Relaxed crystal structures

TcO2 (P21/c), no spin, relaxed in r2SCAN:
{"group": "P2_1/c", "cell": {"a": 5.611, "b": 4.774, "c": 5.52, "beta": 121.25}, "sites": [["Tc", "4e", 0.2658, 0.0052, 0.9849], ["O", "4e", 0.1073, 0.1916, 0.1953], ["O", "4e", 0.3911, 0.712, 0.2664]]}
